Relaxed surfaces of BaAu5Ga3 (Cmcm)

Miller indices refer to the conventional cell with roughly a = 4.2 Å, b = 13.6 Å, c = 13.7 Å. A slab's termination, or an adsorbate's site, needn't be the most stable one. Unless it was free, the lattice is the bulk crystal's, which may come from another functional.

A (130) slab (30 Au, 6 Ba and 18 Ga atoms), relaxed in RPBE with the first 28 atoms held:
54
Lattice="9.3928 0 0 0 13.8118 0 0 0 26.2599" pbc="T T F"
Au 1.555 1.135 11.272
Au 4.709 2.073 11.294
Au 4.709 4.832 11.294
Au 1.555 5.771 11.272
Ba 8.148 3.453 11.583
Ba 1.854 10.359 11.553
Au 5.293 8.979 11.842
Au 5.293 11.738 11.842
Au 8.447 8.041 11.863
Au 8.447 12.676 11.863
Ga 2.45 3.453 12.111
Ga 6.241 0.401 12.73
Ga 6.241 6.505 12.73
Au 3.537 0 13.13
Au 3.537 6.906 13.13
Ga 0.833 7.307 13.53
Ga 0.833 13.411 13.53
Ga 4.624 10.359 14.149
Au 8.02 1.135 14.397
Au 1.781 2.073 14.418
Au 1.781 4.832 14.418
Au 8.02 5.771 14.397
Ba 5.22 3.453 14.707
Ba 8.319 10.359 14.677
Au 5.519 8.041 14.988
Au 2.365 8.979 14.966
Au 2.365 11.738 14.966
Au 5.519 12.676 14.988
Ga 0.865 10.359 7.846
Ba 4.991 10.359 8.612
Au 8.284 8.915 8.907
Au 8.284 11.802 8.907
Au 1.926 8.205 8.974
Au 1.926 12.513 8.974
Ga 9.153 0.388 9.579
Ga 9.153 6.518 9.579
Au 6.512 0.16 9.932
Au 6.512 6.746 9.932
Ga 3.9 7.194 10.29
Ga 3.9 13.523 10.29
Ga 7.525 10.359 11.084
Ga 8.942 3.453 15.176
Ga 3.175 0.288 15.97
Ga 3.175 6.618 15.97
Au 0.562 7.066 16.328
Au 0.562 13.652 16.328
Ga 7.314 7.294 16.681
Ga 7.314 13.424 16.681
Au 5.149 1.299 17.286
Au 5.149 5.607 17.286
Au 8.183 2.009 17.353
Au 8.183 4.896 17.353
Ba 2.083 3.453 17.648
Ga 6.209 3.453 18.413

A (130) slab (30 Au, 6 Ba and 18 Ga atoms), relaxed in RPBE with the first 28 atoms held:
54
Lattice="9.3928 0 0 0 13.8118 0 0 0 26.2599" pbc="T T F"
Ga 0.865 10.359 6.596
Ba 4.991 10.359 7.362
Au 1.926 8.205 7.724
Au 8.284 8.915 7.657
Au 8.284 11.802 7.657
Au 1.926 12.513 7.724
Ga 9.153 0.388 8.329
Ga 9.153 6.518 8.329
Au 6.512 0.16 8.682
Au 6.512 6.746 8.682
Ga 3.9 7.194 9.04
Ga 3.9 13.523 9.04
Ga 7.525 10.359 9.834
Au 1.555 1.135 10.022
Au 4.709 2.073 10.044
Au 4.709 4.832 10.044
Au 1.555 5.771 10.022
Ba 8.148 3.453 10.333
Ba 1.854 10.359 10.303
Au 8.447 8.041 10.613
Au 5.293 8.979 10.592
Au 5.293 11.738 10.592
Au 8.447 12.676 10.613
Ga 2.45 3.453 10.861
Ga 6.241 0.401 11.48
Ga 6.241 6.505 11.48
Au 3.537 0 11.88
Au 3.537 6.906 11.88
Ga 0.897 7.329 12.262
Ga 0.897 13.388 12.262
Au 8.223 1.246 12.801
Au 8.223 5.66 12.801
Ga 4.598 10.359 13.13
Au 1.909 2.047 13.196
Au 1.909 4.859 13.196
Ba 5.214 3.453 13.339
Ba 8.347 10.359 13.661
Au 5.472 7.985 13.816
Au 2.331 8.998 13.773
Au 2.331 11.72 13.773
Au 5.472 12.733 13.816
Ga 9.061 3.453 13.908
Ga 3.217 0.267 14.772
Ga 3.217 6.638 14.772
Au 0.608 7.054 15.078
Au 0.608 13.663 15.078
Ga 7.408 7.158 15.233
Ga 7.408 13.559 15.233
Au 5.239 1.315 15.979
Au 5.239 5.591 15.979
Au 8.277 2.033 16.076
Au 8.277 4.873 16.076
Ba 2.192 3.453 16.412
Ga 6.262 3.453 17.119

A (130) slab with H added as an adsorbate (30 Au, 6 Ba, 18 Ga and 1 H atoms), relaxed in RPBE with the first 28 atoms held:
55
Lattice="9.3928 0 0 0 13.8118 0 0 0 26.2599" pbc="T T F"
Ga 0.865 10.359 6.596
Ba 4.991 10.359 7.362
Au 1.926 8.205 7.724
Au 8.284 8.915 7.657
Au 8.284 11.802 7.657
Au 1.926 12.513 7.724
Ga 9.153 0.388 8.329
Ga 9.153 6.518 8.329
Au 6.512 0.16 8.682
Au 6.512 6.746 8.682
Ga 3.9 7.194 9.04
Ga 3.9 13.523 9.04
Ga 7.525 10.359 9.834
Au 1.555 1.135 10.022
Au 4.709 2.073 10.044
Au 4.709 4.832 10.044
Au 1.555 5.771 10.022
Ba 8.148 3.453 10.333
Ba 1.854 10.359 10.303
Au 8.447 8.041 10.613
Au 5.293 8.979 10.592
Au 5.293 11.738 10.592
Au 8.447 12.676 10.613
Ga 2.45 3.453 10.861
Ga 6.241 0.401 11.48
Ga 6.241 6.505 11.48
Au 3.537 0 11.88
Au 3.537 6.906 11.88
Ga 0.908 7.344 12.25
Ga 0.908 13.374 12.25
Au 8.237 1.242 12.776
Au 8.237 5.664 12.776
Au 1.919 2.043 13.171
Au 1.919 4.863 13.171
Ga 4.581 10.359 13.256
Ba 5.253 3.453 13.378
Ba 8.319 10.359 13.577
Au 5.435 7.955 13.819
Au 2.309 8.999 13.779
Au 2.309 11.719 13.779
Au 5.435 12.763 13.819
Ga 9.107 3.453 13.885
Ga 3.186 0.254 14.811
Ga 3.186 6.652 14.811
Au 0.582 7.018 15.031
Au 0.582 13.699 15.031
Ga 7.393 7.218 15.234
Ga 7.393 13.5 15.234
Au 5.236 1.339 15.913
Au 5.236 5.566 15.913
Au 8.195 2.04 15.974
Au 8.195 4.866 15.974
Ba 2.153 3.453 16.399
Ga 6.179 3.453 17.109
H 6.229 3.453 18.702

A (130) slab with H added as an adsorbate (30 Au, 6 Ba, 18 Ga and 1 H atoms), relaxed in RPBE with the first 28 atoms held:
55
Lattice="9.3928 0 0 0 13.8118 0 0 0 26.2599" pbc="T T F"
Ga 0.865 10.359 6.596
Ba 4.991 10.359 7.362
Au 1.926 8.205 7.724
Au 8.284 8.915 7.657
Au 8.284 11.802 7.657
Au 1.926 12.513 7.724
Ga 9.153 0.388 8.329
Ga 9.153 6.518 8.329
Au 6.512 0.16 8.682
Au 6.512 6.746 8.682
Ga 3.9 7.194 9.04
Ga 3.9 13.523 9.04
Ga 7.525 10.359 9.834
Au 1.555 1.135 10.022
Au 4.709 2.073 10.044
Au 4.709 4.832 10.044
Au 1.555 5.771 10.022
Ba 8.148 3.453 10.333
Ba 1.854 10.359 10.303
Au 8.447 8.041 10.613
Au 5.293 8.979 10.592
Au 5.293 11.738 10.592
Au 8.447 12.676 10.613
Ga 2.45 3.453 10.861
Ga 6.241 0.401 11.48
Ga 6.241 6.505 11.48
Au 3.537 0 11.88
Au 3.537 6.906 11.88
Ga 0.868 7.283 12.254
Ga 0.932 13.296 12.336
Au 8.289 1.187 12.772
Au 8.195 5.604 12.809
Au 1.861 2.007 13.191
Au 1.869 4.808 13.177
Ba 5.216 3.405 13.342
Ba 8.222 10.321 13.545
Au 5.469 12.653 13.677
Au 5.464 7.958 13.766
Au 2.151 8.978 13.796
Ga 4.428 10.32 13.848
Ga 9.003 3.393 13.936
Au 2.157 11.706 14.052
Ga 3.272 0.26 14.723
Ga 3.198 6.603 14.705
Ga 7.386 13.644 15.043
Au 0.578 6.901 15.077
Ga 7.355 7.093 15.233
Au 0.679 13.744 15.294
Au 5.269 1.308 15.963
Au 5.168 5.531 15.993
Au 8.248 4.812 16.084
Au 8.245 1.99 16.334
Ba 2.181 3.387 16.418
H 0.385 1.065 16.707
Ga 6.233 3.445 17.174

A (130) slab with CO added as an adsorbate (30 Au, 6 Ba, 1 C, 18 Ga and 1 O atoms), relaxed in RPBE with the first 28 atoms held:
56
Lattice="9.3928 0 0 0 13.8118 0 0 0 26.2599" pbc="T T F"
Ga 0.865 10.359 6.596
Ba 4.991 10.359 7.362
Au 1.926 8.205 7.724
Au 8.284 8.915 7.657
Au 8.284 11.802 7.657
Au 1.926 12.513 7.724
Ga 9.153 0.388 8.329
Ga 9.153 6.518 8.329
Au 6.512 0.16 8.682
Au 6.512 6.746 8.682
Ga 3.9 7.194 9.04
Ga 3.9 13.523 9.04
Ga 7.525 10.359 9.834
Au 1.555 1.135 10.022
Au 4.709 2.073 10.044
Au 4.709 4.832 10.044
Au 1.555 5.771 10.022
Ba 8.148 3.453 10.333
Ba 1.854 10.359 10.303
Au 8.447 8.041 10.613
Au 5.293 8.979 10.592
Au 5.293 11.738 10.592
Au 8.447 12.676 10.613
Ga 2.45 3.453 10.861
Ga 6.241 0.401 11.48
Ga 6.241 6.505 11.48
Au 3.537 0 11.88
Au 3.537 6.906 11.88
Ga 0.919 13.392 12.243
Ga 0.862 7.313 12.263
Au 8.25 1.243 12.762
Au 8.183 5.591 12.851
Au 1.913 2.068 13.211
Au 1.833 4.864 13.181
Ba 5.209 3.465 13.329
Ga 4.561 10.447 13.296
Ba 8.302 10.447 13.614
Au 5.481 8.048 13.725
Au 2.285 9.052 13.686
Au 5.489 12.817 13.804
Au 2.29 11.775 13.85
Ga 9.049 3.372 14.012
Ga 3.206 6.689 14.674
Ga 3.213 0.326 14.791
Au 0.563 13.72 15.043
Au 0.613 7.073 15.053
Ga 7.42 7.288 15.191
Ga 7.361 13.806 15.204
Au 5.242 5.703 15.903
Au 5.211 1.44 16.015
Au 8.196 4.962 16.023
Au 8.476 2.118 16.387
Ba 2.279 3.675 16.467
Ga 6.214 3.582 17.118
C 0.003 1.888 18.322
O 1.031 2.236 18.774

A (130) slab with CO added as an adsorbate (30 Au, 6 Ba, 1 C, 18 Ga and 1 O atoms), relaxed in RPBE with the first 28 atoms held:
56
Lattice="9.3928 0 0 0 13.8118 0 0 0 26.2599" pbc="T T F"
Ga 0.865 10.359 6.596
Ba 4.991 10.359 7.362
Au 1.926 8.205 7.724
Au 8.284 8.915 7.657
Au 8.284 11.802 7.657
Au 1.926 12.513 7.724
Ga 9.153 0.388 8.329
Ga 9.153 6.518 8.329
Au 6.512 0.16 8.682
Au 6.512 6.746 8.682
Ga 3.9 7.194 9.04
Ga 3.9 13.523 9.04
Ga 7.525 10.359 9.834
Au 1.555 1.135 10.022
Au 4.709 2.073 10.044
Au 4.709 4.832 10.044
Au 1.555 5.771 10.022
Ba 8.148 3.453 10.333
Ba 1.854 10.359 10.303
Au 8.447 8.041 10.613
Au 5.293 8.979 10.592
Au 5.293 11.738 10.592
Au 8.447 12.676 10.613
Ga 2.45 3.453 10.861
Ga 6.241 0.401 11.48
Ga 6.241 6.505 11.48
Au 3.537 0 11.88
Au 3.537 6.906 11.88
Ga 0.936 7.37 12.246
Ga 0.888 13.426 12.251
Au 8.276 5.719 12.745
Au 8.176 1.22 12.886
Au 1.968 2.057 13.203
Au 1.985 4.87 13.249
Ga 4.585 10.421 13.155
Ba 5.267 3.487 13.456
Ba 8.347 10.41 13.59
Au 5.457 8.014 13.74
Ga 9.132 3.482 13.784
Au 2.374 9.015 13.775
Au 2.325 11.743 13.753
Au 5.456 12.794 13.819
Ga 3.22 0.287 14.843
Ga 3.191 6.663 14.861
Au 0.588 7.116 15.032
Au 0.621 13.639 15.047
Ga 7.4 7.394 15.227
Ga 7.406 13.468 15.291
Au 8.047 4.955 15.727
Au 8.275 2.03 15.867
Au 5.265 1.331 16.032
Au 5.239 5.68 16.036
Ba 2.012 3.451 16.53
Ga 6.16 3.484 17.274
C 8.238 3.119 17.803
O 9.188 3.268 18.531

A (130) slab with CO added as an adsorbate (30 Au, 6 Ba, 1 C, 18 Ga and 1 O atoms), relaxed in RPBE with the first 28 atoms held:
56
Lattice="9.3928 0 0 0 13.8118 0 0 0 26.2599" pbc="T T F"
Ga 0.865 10.359 6.596
Ba 4.991 10.359 7.362
Au 1.926 8.205 7.724
Au 8.284 8.915 7.657
Au 8.284 11.802 7.657
Au 1.926 12.513 7.724
Ga 9.153 0.388 8.329
Ga 9.153 6.518 8.329
Au 6.512 0.16 8.682
Au 6.512 6.746 8.682
Ga 3.9 7.194 9.04
Ga 3.9 13.523 9.04
Ga 7.525 10.359 9.834
Au 1.555 1.135 10.022
Au 4.709 2.073 10.044
Au 4.709 4.832 10.044
Au 1.555 5.771 10.022
Ba 8.148 3.453 10.333
Ba 1.854 10.359 10.303
Au 8.447 8.041 10.613
Au 5.293 8.979 10.592
Au 5.293 11.738 10.592
Au 8.447 12.676 10.613
Ga 2.45 3.453 10.861
Ga 6.241 0.401 11.48
Ga 6.241 6.505 11.48
Au 3.537 0 11.88
Au 3.537 6.906 11.88
Ga 0.89 7.321 12.26
Ga 0.895 13.376 12.265
Au 8.233 1.247 12.786
Au 8.217 5.647 12.8
Au 1.895 2.043 13.191
Au 1.895 4.851 13.188
Ga 4.578 10.336 13.236
Ba 5.218 3.446 13.337
Ba 8.329 10.336 13.605
Au 5.493 7.95 13.776
Au 2.308 8.982 13.784
Au 2.316 11.707 13.774
Au 5.497 12.727 13.755
Ga 9.063 3.447 13.911
Ga 3.235 0.264 14.742
Ga 3.222 6.613 14.757
Au 0.601 7.021 15.06
Au 0.62 13.675 15.071
Ga 7.415 13.526 15.214
Ga 7.395 7.152 15.254
Au 5.253 1.299 15.977
Au 5.225 5.555 15.998
Au 8.271 2.01 16.061
Au 8.281 4.858 16.073
Ba 2.193 3.387 16.445
Ga 6.289 3.432 17.144
C 2.398 1.102 18.642
O 2.496 0.202 19.334

A (130) slab (30 Au, 6 Ba and 18 Ga atoms), relaxed in RPBE with the first 28 atoms held:
54
Lattice="9.3928 0 0 0 13.8118 0 0 0 26.2599" pbc="T T F"
Ga 0.865 10.359 6.596
Ba 4.991 10.359 7.362
Au 1.926 8.205 7.724
Au 8.284 8.915 7.657
Au 8.284 11.802 7.657
Au 1.926 12.513 7.724
Ga 9.153 0.388 8.329
Ga 9.153 6.518 8.329
Au 6.512 0.16 8.682
Au 6.512 6.746 8.682
Ga 3.9 7.194 9.04
Ga 3.9 13.523 9.04
Ga 7.525 10.359 9.834
Au 1.555 1.135 10.022
Au 4.709 2.073 10.044
Au 4.709 4.832 10.044
Au 1.555 5.771 10.022
Ba 8.148 3.453 10.333
Ba 1.854 10.359 10.303
Au 8.447 8.041 10.613
Au 5.293 8.979 10.592
Au 5.293 11.738 10.592
Au 8.447 12.676 10.613
Ga 2.45 3.453 10.861
Ga 6.241 0.401 11.48
Ga 6.241 6.505 11.48
Au 3.537 0 11.88
Au 3.537 6.906 11.88
Ga 0.892 7.33 12.261
Ga 0.892 13.385 12.263
Au 8.224 1.251 12.794
Au 8.224 5.653 12.793
Au 1.889 2.046 13.184
Au 1.897 4.854 13.191
Ba 5.222 3.443 13.336
Ga 4.559 10.356 13.306
Ba 8.314 10.366 13.6
Au 5.501 7.969 13.763
Au 2.291 8.996 13.79
Au 2.298 11.723 13.789
Au 5.499 12.747 13.758
Ga 9.054 3.453 13.911
Ga 3.229 0.277 14.747
Ga 3.236 6.632 14.738
Au 0.613 7.013 15.068
Au 0.61 13.699 15.074
Ga 7.404 7.158 15.232
Ga 7.399 13.565 15.229
Au 5.223 1.339 15.999
Au 5.225 5.562 15.994
Au 8.284 2.031 16.086
Au 8.284 4.874 16.081
Ba 2.2 3.448 16.394
Ga 6.295 3.453 17.16

A (131) slab (30 Au, 6 Ba and 18 Ga atoms), relaxed in RPBE with the first 22 atoms held:
54
Lattice="9.3928 0 0 2.9278 14.1607 0 0 0 25.0118" pbc="T T F"
Au 8.02 3.97 10.71
Ga 6.241 12.572 10.947
Ga 8.915 1.525 11.017
Au 3.537 12.093 11.249
Ga 4.624 8.5 11.481
Ga 10.226 11.614 11.55
Au 5.519 6.055 11.788
Au 2.365 6.974 11.973
Ba 8.319 8.384 11.996
Ga 3.314 4.365 12.294
Au 2.365 9.665 12.582
Au 8.02 12.921 12.735
Au 10.002 4.668 12.773
Au 5.519 10.576 12.81
Au 11.174 13.831 12.963
Ga 7.298 4.97 13.251
Ba 2.292 0.952 13.549
Au 8.246 2.361 13.572
Au 5.092 3.281 13.758
Ga 3.314 11.882 13.995
Ga 5.987 0.835 14.064
Au 10.002 11.403 14.296
Ga 9.164 12.97 8.169
Ga 7.348 9.01 8.27
Au 6.669 13.326 8.346
Ga 4.101 12.478 8.511
Au 8.351 6.686 8.987
Au 5.337 7.492 9.057
Ba 2.065 9.083 9.056
Ga 6.206 5.012 9.195
Au 5.358 10.313 9.54
Au 3.6 5.196 9.59
Au 11.12 13.581 9.598
Au 8.475 10.892 9.704
Au 1.797 0.449 10.069
Ga 10.408 5.63 10.064
Ba 5.213 1.723 10.331
Au 1.792 3.111 10.499
Ga 1.762 7.771 14.807
Ga 7.131 10.943 14.783
Au 2.511 5.246 14.932
Au 8.813 6.262 15.13
Ba 5.411 7.53 15.142
Au 8.768 9.002 15.213
Ga 9.588 3.721 15.507
Au 3.033 9.882 15.68
Au 8.077 13.127 15.814
Au 6.992 4.09 15.948
Au 4.984 12.311 15.908
Ga 4.379 4.201 16.353
Ba 8.507 0.216 16.455
Au 5.214 1.727 16.521
Au 2.204 2.478 16.554
Ga 3.183 0.117 17.218

A (131) slab (30 Au, 6 Ba and 18 Ga atoms), relaxed in RPBE with the first 26 atoms held:
54
Lattice="9.3928 0 0 2.9278 14.1607 0 0 0 25.0118" pbc="T T F"
Ga 9.164 12.97 6.919
Ga 7.348 9.01 7.02
Au 6.669 13.326 7.096
Ga 4.101 12.478 7.261
Au 8.351 6.686 7.737
Au 5.337 7.492 7.807
Ba 2.065 9.083 7.806
Ga 6.206 5.012 7.945
Au 3.6 5.196 8.34
Au 5.358 10.313 8.29
Au 11.12 13.581 8.348
Au 8.475 10.892 8.454
Au 1.797 0.449 8.819
Ga 10.408 5.63 8.814
Ba 5.213 1.723 9.081
Au 1.792 3.111 9.249
Au 8.02 3.97 9.46
Ga 6.241 12.572 9.697
Ga 8.915 1.525 9.767
Au 3.537 12.093 9.999
Ga 4.624 8.5 10.231
Ga 10.226 11.614 10.3
Au 5.519 6.055 10.538
Au 2.365 6.974 10.723
Ba 8.319 8.384 10.746
Ga 3.314 4.365 11.044
Au 8.145 13.066 11.237
Au 2.278 9.66 11.316
Au 10.013 4.785 11.495
Au 5.483 10.558 11.632
Au 11.199 13.866 11.683
Au 5.387 3.324 12.011
Ga 7.425 5.087 12.024
Ba 2.323 0.993 12.238
Au 8.406 2.432 12.342
Ga 6.078 0.938 12.662
Ga 3.319 11.908 12.743
Au 10.026 11.549 13.16
Ga 7.19 11.071 13.463
Au 2.494 5.398 13.644
Ga 1.789 7.929 13.555
Au 8.892 6.374 13.939
Ba 5.447 7.656 13.876
Au 8.787 9.113 13.96
Ga 9.642 3.82 14.277
Au 8.084 13.276 14.446
Au 3.067 9.992 14.495
Au 7.041 4.188 14.649
Au 5.024 12.434 14.61
Ga 4.455 4.267 14.759
Au 5.281 1.844 15.114
Ba 8.529 0.285 15.162
Au 2.295 2.597 15.23
Ga 3.231 0.243 15.91

A (131) slab (30 Au, 6 Ba and 18 Ga atoms), relaxed in RPBE with the first 28 atoms held:
54
Lattice="9.3928 0 0 2.9278 14.1607 0 0 0 25.0118" pbc="T T F"
Ga 3.183 0.117 6.544
Au 5.214 1.727 7.241
Au 2.204 2.478 7.208
Ba 8.507 0.216 7.307
Ga 4.379 4.201 7.409
Au 6.992 4.09 7.814
Au 4.984 12.311 7.853
Au 8.077 13.127 7.948
Au 3.033 9.882 8.082
Ga 9.588 3.721 8.254
Au 8.768 9.002 8.549
Au 8.813 6.262 8.631
Ba 5.411 7.53 8.62
Au 2.511 5.246 8.83
Ga 1.762 7.771 8.955
Ga 7.131 10.943 8.979
Au 10.002 11.403 9.466
Ga 5.987 0.835 9.697
Ga 3.314 11.882 9.767
Au 5.092 3.281 10.004
Ba 2.292 0.952 10.213
Au 8.246 2.361 10.19
Ga 7.298 4.97 10.511
Au 11.174 13.831 10.799
Au 10.002 4.668 10.989
Au 5.519 10.576 10.952
Au 8.02 12.921 11.027
Au 2.365 9.665 11.18
Ga 3.256 4.348 11.433
Au 5.331 6.062 11.64
Au 2.301 6.949 11.639
Ba 8.354 8.273 11.698
Ga 4.587 8.467 12.175
Ga 10.176 11.673 12.321
Au 3.585 12.019 12.453
Ga 8.957 1.561 12.89
Ga 6.381 12.4 12.888
Au 8.051 4.014 13.035
Au 1.828 3.052 13.282
Ba 5.25 1.673 13.386
Au 1.873 0.359 13.621
Ga 10.427 5.607 13.654
Au 3.58 5.148 14.145
Au 8.489 10.752 14.135
Au 5.366 10.22 14.184
Au 11.221 13.535 14.157
Ga 6.158 5.003 14.407
Au 5.267 7.434 14.62
Au 8.329 6.614 14.72
Ba 2.068 9.007 14.673
Ga 4.194 12.415 15.211
Au 6.74 13.344 15.442
Ga 7.302 8.879 15.495
Ga 9.227 12.902 15.524

A (131) slab with H added as an adsorbate (30 Au, 6 Ba, 18 Ga and 1 H atoms), relaxed in RPBE with the first 26 atoms held:
55
Lattice="9.3928 0 0 2.9278 14.1607 0 0 0 25.0118" pbc="T T F"
Ga 9.164 12.97 6.919
Ga 7.348 9.01 7.02
Au 6.669 13.326 7.096
Ga 4.101 12.478 7.261
Au 8.351 6.686 7.737
Au 5.337 7.492 7.807
Ba 2.065 9.083 7.806
Ga 6.206 5.012 7.945
Au 3.6 5.196 8.34
Au 5.358 10.313 8.29
Au 11.12 13.581 8.348
Au 8.475 10.892 8.454
Au 1.797 0.449 8.819
Ga 10.408 5.63 8.814
Ba 5.213 1.723 9.081
Au 1.792 3.111 9.249
Au 8.02 3.97 9.46
Ga 6.241 12.572 9.697
Ga 8.915 1.525 9.767
Au 3.537 12.093 9.999
Ga 4.624 8.5 10.231
Ga 10.226 11.614 10.3
Au 5.519 6.055 10.538
Au 2.365 6.974 10.723
Ba 8.319 8.384 10.746
Ga 3.314 4.365 11.044
Au 8.148 12.94 11.293
Au 2.287 9.675 11.358
Au 9.979 4.783 11.49
Au 5.425 10.528 11.708
Au 11.235 13.858 11.687
Ga 7.371 5.044 12.003
Au 5.323 3.263 12.08
Ba 2.302 1.037 12.229
Au 8.363 2.425 12.337
Ga 6.069 0.87 12.637
Ga 3.334 11.946 12.795
Au 10.078 11.533 13.268
Ga 1.65 7.782 13.351
Ga 7.226 11.105 13.445
Au 2.528 5.318 13.584
Au 8.786 6.363 13.919
Ba 5.36 7.7 13.889
Au 8.737 9.099 13.967
Ga 9.608 3.822 14.257
Au 2.697 9.957 14.474
Au 5.164 12.621 14.475
Au 8.13 13.305 14.49
Au 7.001 4.22 14.631
Ga 4.434 4.322 14.926
Au 5.312 1.886 15.103
Ba 8.543 0.274 15.165
Au 2.279 2.662 15.265
H 3.583 9.178 15.623
Ga 3.282 0.348 15.953

A (131) slab with H added as an adsorbate (30 Au, 6 Ba, 18 Ga and 1 H atoms), relaxed in RPBE with the first 26 atoms held:
55
Lattice="9.3928 0 0 2.9278 14.1607 0 0 0 25.0118" pbc="T T F"
Ga 9.164 12.97 6.919
Ga 7.348 9.01 7.02
Au 6.669 13.326 7.096
Ga 4.101 12.478 7.261
Au 8.351 6.686 7.737
Au 5.337 7.492 7.807
Ba 2.065 9.083 7.806
Ga 6.206 5.012 7.945
Au 3.6 5.196 8.34
Au 5.358 10.313 8.29
Au 11.12 13.581 8.348
Au 8.475 10.892 8.454
Au 1.797 0.449 8.819
Ga 10.408 5.63 8.814
Ba 5.213 1.723 9.081
Au 1.792 3.111 9.249
Au 8.02 3.97 9.46
Ga 6.241 12.572 9.697
Ga 8.915 1.525 9.767
Au 3.537 12.093 9.999
Ga 4.624 8.5 10.231
Ga 10.226 11.614 10.3
Au 5.519 6.055 10.538
Au 2.365 6.974 10.723
Ba 8.319 8.384 10.746
Ga 3.314 4.365 11.044
Au 2.336 9.668 11.134
Au 8.178 13.073 11.185
Au 9.943 4.881 11.498
Au 5.424 10.57 11.694
Au 11.286 13.85 11.74
Au 5.337 3.292 12.072
Ga 7.367 5.093 12.063
Ba 2.333 1.005 12.272
Au 8.361 2.46 12.282
Ga 6.103 0.901 12.656
Ga 3.258 11.842 12.871
Au 9.896 11.586 13.142
Ga 7.224 11.048 13.424
Au 2.536 5.233 13.535
Ba 5.187 7.718 13.759
Au 8.698 9.053 14.053
Ga 9.601 3.83 14.245
Au 8.569 6.31 14.154
Au 2.407 9.732 14.16
Ga 10.904 7.409 14.411
Au 5.157 12.606 14.399
Au 8.025 13.299 14.453
Au 6.98 4.043 14.675
Ga 4.412 4.272 14.937
Au 5.241 1.828 15.103
Ba 8.522 0.358 15.174
Au 2.236 2.562 15.208
Ga 3.193 0.28 15.976
H 6.154 14.101 17.531

A (131) slab with CO added as an adsorbate (30 Au, 6 Ba, 1 C, 18 Ga and 1 O atoms), relaxed in RPBE with the first 26 atoms held:
56
Lattice="9.3928 0 0 2.9278 14.1607 0 0 0 25.0118" pbc="T T F"
Ga 9.164 12.97 6.919
Ga 7.348 9.01 7.02
Au 6.669 13.326 7.096
Ga 4.101 12.478 7.261
Au 8.351 6.686 7.737
Au 5.337 7.492 7.807
Ba 2.065 9.083 7.806
Ga 6.206 5.012 7.945
Au 3.6 5.196 8.34
Au 5.358 10.313 8.29
Au 11.12 13.581 8.348
Au 8.475 10.892 8.454
Au 1.797 0.449 8.819
Ga 10.408 5.63 8.814
Ba 5.213 1.723 9.081
Au 1.792 3.111 9.249
Au 8.02 3.97 9.46
Ga 6.241 12.572 9.697
Ga 8.915 1.525 9.767
Au 3.537 12.093 9.999
Ga 4.624 8.5 10.231
Ga 10.226 11.614 10.3
Au 5.519 6.055 10.538
Au 2.365 6.974 10.723
Ba 8.319 8.384 10.746
Ga 3.314 4.365 11.044
Au 8.155 13.013 11.249
Au 2.297 9.681 11.296
Au 9.989 4.783 11.487
Au 5.432 10.523 11.722
Au 11.271 13.873 11.71
Ga 7.382 5.057 12.007
Au 5.341 3.293 12.071
Ba 2.311 1.081 12.227
Au 8.363 2.449 12.327
Ga 6.078 0.904 12.646
Ga 3.355 11.931 12.828
Au 10.037 11.671 13.234
Ga 1.711 7.757 13.31
Ga 7.271 11.156 13.406
Au 2.535 5.303 13.595
Au 8.826 6.416 13.876
Ba 5.414 7.691 13.891
Au 8.823 9.163 13.926
Ga 9.586 3.849 14.262
Au 2.607 9.96 14.431
Au 5.202 12.688 14.452
Au 8.099 13.374 14.52
Au 7.006 4.318 14.654
Ga 4.447 4.387 14.987
Au 5.323 1.956 15.093
Ba 8.553 0.301 15.157
Au 2.285 2.733 15.267
Ga 3.261 0.427 15.967
C 3.46 9.356 16.211
O 4.417 8.762 16.559

A (131) slab with CO added as an adsorbate (30 Au, 6 Ba, 1 C, 18 Ga and 1 O atoms), relaxed in RPBE with the first 26 atoms held:
56
Lattice="9.3928 0 0 2.9278 14.1607 0 0 0 25.0118" pbc="T T F"
Ga 9.164 12.97 6.919
Ga 7.348 9.01 7.02
Au 6.669 13.326 7.096
Ga 4.101 12.478 7.261
Au 8.351 6.686 7.737
Au 5.337 7.492 7.807
Ba 2.065 9.083 7.806
Ga 6.206 5.012 7.945
Au 3.6 5.196 8.34
Au 5.358 10.313 8.29
Au 11.12 13.581 8.348
Au 8.475 10.892 8.454
Au 1.797 0.449 8.819
Ga 10.408 5.63 8.814
Ba 5.213 1.723 9.081
Au 1.792 3.111 9.249
Au 8.02 3.97 9.46
Ga 6.241 12.572 9.697
Ga 8.915 1.525 9.767
Au 3.537 12.093 9.999
Ga 4.624 8.5 10.231
Ga 10.226 11.614 10.3
Au 5.519 6.055 10.538
Au 2.365 6.974 10.723
Ba 8.319 8.384 10.746
Ga 3.314 4.365 11.044
Au 2.325 9.667 11.134
Au 8.167 13.07 11.205
Au 9.949 4.86 11.507
Au 5.441 10.564 11.681
Au 11.24 13.851 11.745
Au 5.35 3.307 12.062
Ga 7.372 5.098 12.071
Ba 2.297 1.03 12.239
Au 8.331 2.45 12.283
Ga 6.054 0.914 12.665
Ga 3.309 11.913 12.833
Au 9.917 11.555 13.134
Ga 7.216 11.076 13.44
Au 2.548 5.317 13.514
Ba 5.247 7.694 13.786
Au 8.711 9.074 14.042
Au 8.642 6.327 14.142
Ga 9.59 3.814 14.21
Au 2.545 9.804 14.162
Ga 10.944 7.512 14.394
Au 5.136 12.601 14.491
Au 8.05 13.303 14.483
Au 6.977 4.121 14.707
Ga 4.401 4.272 14.898
Au 5.277 1.847 15.138
Ba 8.519 0.372 15.221
Au 2.232 2.638 15.274
Ga 3.222 0.325 15.99
C 8.874 2.08 17.876
O 9.029 2.8 18.747
